Relaxed structures from a DFT study of the reaction H* + H* → H2(g) (recombinative desorption) at two bonded surface atoms (Ge-H and Sn-H) on H-covered Ge(110)

They can include metastable forms and reference structures, such as a clean host or a free molecule. Learned potentials proposed many of the starting structures, and made any amorphous part.

A slab (Ge59H24Sn), relaxed in r2SCAN+rVV10 with the first 24 atoms held:
84
Lattice="12.0007 0 0 0 11.3144 0 0 0 25" pbc="T T F"
H 0 0.889 6
H 4 0.889 6
H 8.001 0.889 6
H 2 3.354 6
H 6 3.354 6
H 10.001 3.354 6
H 0 6.546 6
H 4 6.546 6
H 8.001 6.546 6
H 2 9.011 6
H 6 9.011 6
H 10.001 9.011 6
Ge 0 0 7.257
Ge 4 0 7.257
Ge 8.001 0 7.257
Ge 2 4.243 7.257
Ge 6 4.243 7.257
Ge 10.001 4.243 7.257
Ge 0 5.657 7.257
Ge 4 5.657 7.257
Ge 8.001 5.657 7.257
Ge 2 9.9 7.257
Ge 6 9.9 7.257
Ge 10.001 9.9 7.257
Ge 0.002 1.416 9.236
Ge 3.998 1.416 9.235
Ge 8.001 1.422 9.231
Ge 2 2.832 9.241
Ge 5.998 2.829 9.235
Ge 10.003 2.829 9.235
Ge 0.002 7.069 9.241
Ge 3.999 7.069 9.241
Ge 8 7.071 9.233
Ge 2 8.483 9.237
Ge 6.001 8.481 9.233
Ge 10 8.481 9.233
Ge 8 0.011 11.22
Ge 2 4.237 11.244
Ge 6.001 4.243 11.227
Ge 10 4.243 11.227
Ge 0 5.656 11.239
Ge 4 5.656 11.238
Ge 8 5.659 11.225
Ge 2 9.894 11.23
Ge 6.007 9.905 11.215
Ge 9.994 9.905 11.215
Ge 4.003 11.308 11.22
Ge 11.998 11.308 11.22
Ge 4.006 1.4 13.213
Ge 8 1.421 13.217
Ge 11.995 1.4 13.213
Ge 2 2.796 13.223
Ge 5.996 2.83 13.218
Ge 10.005 2.83 13.218
Ge 4.013 7.084 13.224
Ge 8 7.079 13.212
Ge 11.988 7.084 13.224
Ge 2 8.483 13.229
Ge 6.007 8.5 13.208
Ge 9.994 8.5 13.208
Ge 6.026 4.264 15.186
Ge 9.974 4.263 15.186
Ge 8.001 5.648 15.18
Ge 4.114 5.735 15.248
Ge 11.887 5.735 15.248
Ge 2 9.916 15.198
Ge 6.007 9.917 15.188
Ge 9.995 9.918 15.188
Ge 4.004 11.294 15.191
Ge 8.001 11.307 15.188
Ge 11.997 11.295 15.192
Sn 2 4.251 15.398
H 4.007 0.885 16.438
H 8.001 0.889 16.442
H 11.995 0.886 16.438
H 6.022 3.376 16.445
H 9.979 3.375 16.445
H 8.001 6.537 16.438
H 6.016 9.018 16.439
H 9.986 9.019 16.438
H 4.244 6.681 16.456
H 11.757 6.68 16.457
H 2 9.019 16.452
H 1.999 3.241 16.793
